Relaxed surfaces of NaPtCu (Imma)

Miller indices refer to the conventional cell with roughly a = 5.1 Å, b = 5.4 Å, c = 7.2 Å. A slab's termination, or an adsorbate's site, needn't be the most stable one. Unless it was free, the lattice is the bulk crystal's, which may come from another functional.

A (101) slab (8 Cu, 8 Na and 8 Pt atoms), relaxed in RPBE:
24
Lattice="5.2794 0 0 -0.3168 9.3199 0 0 0 23.355" pbc="T T F"
Cu 1.195 2.314 7.525
Na 3.889 0.678 7.928
Na 1.113 5.479 7.966
Pt 1.282 0.733 9.509
Cu 2.536 3.117 9.488
Pt 5.143 3.124 9.516
Pt 3.757 5.456 9.601
Pt 2.376 7.741 9.613
Cu 5.002 7.75 9.558
Na 3.949 0.793 11.148
Na 1.14 5.435 11.131
Cu 3.83 3.855 11.67
Cu 1.027 8.572 11.685
Na 1.224 2.313 12.207
Na 3.716 6.992 12.224
Pt 2.48 4.685 13.742
Pt 3.892 2.373 13.846
Cu -0.145 4.676 13.797
Pt 1.099 6.971 13.754
Pt -0.287 9.303 13.839
Cu 2.321 9.309 13.868
Na 1.284 2.428 15.427
Na 3.743 6.947 15.389
Cu 3.978 0.792 15.83

A (101) slab with H added as an adsorbate (8 Cu, 1 H, 8 Na and 8 Pt atoms), relaxed in RPBE with the first 15 atoms held:
25
Lattice="5.2794 0 0 -0.3168 9.3199 0 0 0 23.355" pbc="T T F"
Cu 1.195 2.314 6.275
Na 3.889 0.678 6.678
Na 1.113 5.479 6.716
Cu 2.536 3.117 8.238
Pt 1.282 0.733 8.259
Pt 5.143 3.124 8.266
Cu 5.002 7.75 8.308
Pt 3.757 5.456 8.351
Pt 2.376 7.741 8.363
Na 3.949 0.793 9.898
Na 1.14 5.435 9.881
Cu 3.83 3.855 10.42
Cu 1.027 8.572 10.435
Na 1.224 2.313 10.957
Na 3.716 6.992 10.974
Pt 2.482 4.665 12.509
Pt 1.081 6.966 12.505
Pt -0.312 9.314 12.523
Pt 3.888 2.329 12.599
Cu -0.153 4.659 12.567
Cu 2.308 9.309 12.553
Na 1.283 2.328 14.249
Na 3.7 7.068 14.304
Cu 3.929 0.686 14.587
H 3.774 0.06 15.979

A (101) slab with OH added as an adsorbate (8 Cu, 1 H, 8 Na, 1 O and 8 Pt atoms), relaxed in RPBE with the first 15 atoms held:
26
Lattice="5.2794 0 0 -0.3168 9.3199 0 0 0 23.355" pbc="T T F"
Cu 1.195 2.314 6.275
Na 3.889 0.678 6.678
Na 1.113 5.479 6.716
Cu 2.536 3.117 8.238
Pt 1.282 0.733 8.259
Pt 5.143 3.124 8.266
Cu 5.002 7.75 8.308
Pt 3.757 5.456 8.351
Pt 2.376 7.741 8.363
Na 3.949 0.793 9.898
Na 1.14 5.435 9.881
Cu 3.83 3.855 10.42
Cu 1.027 8.572 10.435
Na 1.224 2.313 10.957
Na 3.716 6.992 10.974
Pt 2.479 4.667 12.495
Pt 1.081 6.963 12.5
Pt -0.306 9.312 12.498
Cu 2.304 9.308 12.545
Pt 3.884 2.339 12.646
Cu -0.158 4.665 12.556
Na 1.255 2.36 14.2
Na 3.723 7.011 14.434
Cu 3.92 0.638 14.56
O 3.625 8.758 16.005
H 2.899 8.907 16.63
